Relaxed structures: Fm-3m Ir(100) on Fm-3m ThP(100)

5 cells of Ir(100) on 2 of ThP(100), with [031] along [001]; the film is strained by −3.4% and −3.4% in the plane and +2.5% along its normal. The learned potential PET-MAD placed the film on the substrate, for up to three pairs of terminations. DFT then relaxed up to 6 Å on each side of the interface, with the rest of the substrate held and the rest of the film rigid, and the same atoms of each slab alone.

The interface (Ir35P8Th8), relaxed in r2SCAN+rVV10:
51
Lattice="4.1397 4.1397 0 -4.1397 4.1397 0 0 0 35.84" pbc="T T F"
P -4.13 4.136 6.509
P 0.01 4.136 6.509
Th -2.062 2.066 6.714
Th -2.062 6.206 6.714
P -2.067 2.07 9.491
Th -4.137 4.141 9.502
Th 0.003 4.141 9.502
P -2.067 6.209 9.491
P -0.001 0.001 12.388
Th -2.071 2.071 12.439
Th 2.069 2.071 12.439
P -0.001 4.141 12.38
Th -0.005 4.141 15.267
Th 4.137 4.141 15.259
P 2.066 2.072 15.438
P 2.066 6.211 15.438
Ir 0.811 2.462 17.595
Ir -1.689 3.324 17.593
Ir 1.673 4.962 17.595
Ir -0.828 5.824 17.593
Ir 4.131 4.143 17.883
Ir -0.829 1.696 19.634
Ir 2.439 3.322 19.633
Ir -0.009 4.143 19.555
Ir -2.456 4.963 19.634
Ir 0.812 6.59 19.633
Ir 0.816 2.489 21.59
Ir -1.663 3.318 21.59
Ir 4.131 4.143 21.573
Ir 1.645 4.968 21.59
Ir -0.834 5.797 21.59
Ir -0.837 1.66 23.563
Ir 2.475 3.315 23.563
Ir -0.009 4.143 23.563
Ir -2.493 4.971 23.563
Ir 0.819 6.627 23.563
Ir 0.82 2.486 25.535
Ir -1.664 3.314 25.535
Ir 4.131 4.141 25.535
Ir 1.647 4.97 25.535
Ir -0.836 5.797 25.535
Ir -0.835 1.657 27.498
Ir 2.477 3.312 27.498
Ir -0.007 4.14 27.498
Ir -2.491 4.968 27.498
Ir 0.821 6.624 27.498
Ir 0.823 2.483 29.396
Ir -1.661 3.311 29.396
Ir 4.134 4.139 29.396
Ir 1.65 4.967 29.396
Ir -0.833 5.795 29.396

The strained slab of Fm-3m Ir(100) alone (Ir35), relaxed in r2SCAN+rVV10:
35
Lattice="4.1397 4.1397 0 -4.1397 4.1397 0 0 0 25.6" pbc="T T F"
Ir 0.815 2.488 6.967
Ir -1.669 3.316 6.967
Ir 4.127 4.145 6.968
Ir 1.643 4.973 6.967
Ir -0.841 5.8 6.967
Ir -0.843 1.662 8.865
Ir 2.469 3.318 8.863
Ir -0.015 4.146 8.864
Ir -2.498 4.974 8.864
Ir 0.813 6.63 8.864
Ir 0.812 2.491 10.829
Ir -1.672 3.319 10.829
Ir 4.124 4.147 10.829
Ir 1.64 4.975 10.829
Ir -0.844 5.803 10.829
Ir -0.844 1.665 12.8
Ir 2.468 3.321 12.8
Ir -0.016 4.149 12.8
Ir -2.5 4.977 12.8
Ir 0.812 6.633 12.8
Ir 0.812 2.491 14.772
Ir -1.672 3.319 14.772
Ir 4.124 4.147 14.772
Ir 1.64 4.975 14.772
Ir -0.844 5.803 14.772
Ir -0.843 1.662 16.736
Ir 2.469 3.318 16.736
Ir -0.015 4.146 16.736
Ir -2.498 4.974 16.736
Ir 0.813 6.63 16.736
Ir 0.815 2.489 18.633
Ir -1.669 3.317 18.633
Ir 4.127 4.144 18.633
Ir 1.643 4.972 18.633
Ir -0.841 5.8 18.633
